Relaxed surfaces of NaTe4Ni20Ta4Cu4 (P4/mmm)

Miller indices refer to the conventional cell with roughly a = 5.2 Å, c = 18.2 Å. A slab's termination, or an adsorbate's site, needn't be the most stable one. Unless it was free, the lattice is the bulk crystal's, which may come from another functional.

A (201) slab (16 Cu, 4 Na, 80 Ni, 16 Ta and 16 Te atoms), relaxed in r2SCAN with the first 45 atoms held:
132
Lattice="5.182 0 0 0 36.7628 0 0 0 25.1605" pbc="T T F"
Ni 1.298 4.615 11.051
Ni 3.884 4.615 11.051
Ni 0 14.242 11.115
Ta 2.591 14.276 11.12
Ni 1.298 22.996 11.055
Ni 3.884 22.996 11.055
Ni 2.591 32.624 11.115
Ta 0 32.657 11.12
Cu 0 17.651 11.601
Cu 2.591 17.651 11.601
Cu 0 36.032 11.601
Cu 2.591 36.032 11.601
Ta 0 2.645 12.081
Ni 2.591 2.678 12.086
Ni 1.298 12.306 12.146
Ni 3.884 12.306 12.146
Ta 2.591 21.026 12.081
Ni 0 21.06 12.086
Ni 1.298 30.687 12.15
Ni 3.884 30.687 12.15
Te 2.591 6.149 12.58
Ni 1.295 15.79 12.645
Ni 3.887 15.79 12.645
Te 0 24.53 12.58
Ni 1.295 34.172 12.644
Ni 3.887 34.172 12.644
Na 0 8.278 12.883
Ni 1.295 0.765 13.122
Ni 3.887 0.765 13.122
Ni 1.295 19.146 13.122
Ni 3.887 19.146 13.122
Te 2.591 10.407 13.186
Te 0 28.788 13.186
Ni 1.298 4.249 13.62
Ni 3.884 4.249 13.62
Ni 1.298 22.631 13.616
Ni 3.884 22.631 13.616
Ta 0 13.91 13.685
Ni 2.591 13.877 13.681
Ni 0 32.258 13.681
Ta 2.591 32.292 13.685
Cu 0 17.286 14.166
Cu 2.591 17.286 14.166
Cu 0 35.667 14.166
Cu 2.591 35.667 14.166
Na 0 4.726 5.833
Te 2.591 3.196 6.593
Te 2.591 12.579 7.418
Te 0 30.957 7.411
Ni 1.297 16.515 7.685
Ni 3.885 16.515 7.685
Ni 1.221 22.263 7.695
Ni 3.961 22.263 7.695
Ni 1.296 34.893 7.688
Ni 3.886 34.893 7.688
Ni 1.251 1.564 8.061
Ni 3.931 1.564 8.061
Ni 1.337 19.897 8.102
Ni 3.845 19.897 8.102
Ni 1.304 4.566 8.333
Ni 3.878 4.566 8.333
Ta 0 14.69 8.591
Ni 2.591 14.697 8.595
Ni 0 33.071 8.598
Ta 2.591 33.068 8.603
Cu 0 18.077 8.967
Te 2.591 23.937 8.952
Cu 2.591 36.48 8.951
Cu 2.591 18.027 9.095
Cu 0 36.441 9.069
Te 0 6.252 9.512
Ta 2.591 2.915 9.619
Ni 0 2.952 9.621
Ni 1.297 12.722 9.572
Ni 3.885 12.722 9.572
Ta 0 21.372 9.565
Ni 2.591 21.383 9.592
Ni 1.298 31.098 9.566
Ni 3.884 31.098 9.566
Ni 1.267 16.171 10.115
Ni 3.915 16.171 10.115
Ni 1.32 34.564 10.109
Ni 3.862 34.564 10.109
Na 0 27.061 10.441
Te 0 10.822 10.492
Te 2.591 29.164 10.458
Ni 1.298 1.072 10.61
Ni 3.884 1.072 10.61
Ni 1.283 19.482 10.597
Ni 3.899 19.482 10.597
Ni 0 2.276 14.64
Ta 2.591 2.262 14.698
Ta 0 20.629 14.659
Ni 2.591 20.672 14.654
Ni 1.303 11.943 14.765
Ni 3.879 11.943 14.765
Ni 1.3 30.317 14.771
Ni 3.882 30.317 14.771
Ni 1.302 15.481 15.192
Ni 3.88 15.481 15.192
Ni 1.287 33.859 15.19
Ni 3.895 33.859 15.19
Te 0 5.622 15.41
Te 2.591 24.091 15.36
Na 0 26.319 15.449
Ni 1.264 0.315 15.678
Ni 3.918 0.315 15.678
Ni 1.34 18.715 15.668
Ni 3.842 18.715 15.668
Te 0 10.179 16.141
Ta 2.591 13.631 16.136
Ta 0 32.004 16.135
Ni 0 13.635 16.193
Te 2.591 28.509 16.201
Ni 2.591 32.018 16.195
Ni 1.309 3.718 16.283
Ni 3.873 3.718 16.283
Ni 1.303 22.15 16.252
Ni 3.879 22.15 16.252
Cu 0 16.944 16.643
Cu 2.591 16.881 16.742
Cu 2.591 35.295 16.652
Cu 0 35.254 16.751
Ta 0 1.826 17.036
Ni 2.591 1.81 17.102
Ni 0 20.105 17.111
Ta 2.591 20.23 17.071
Ni 1.325 11.918 17.282
Ni 3.857 11.918 17.282
Ni 1.269 30.299 17.283
Ni 3.913 30.299 17.283
Te 0 22.078 18.479
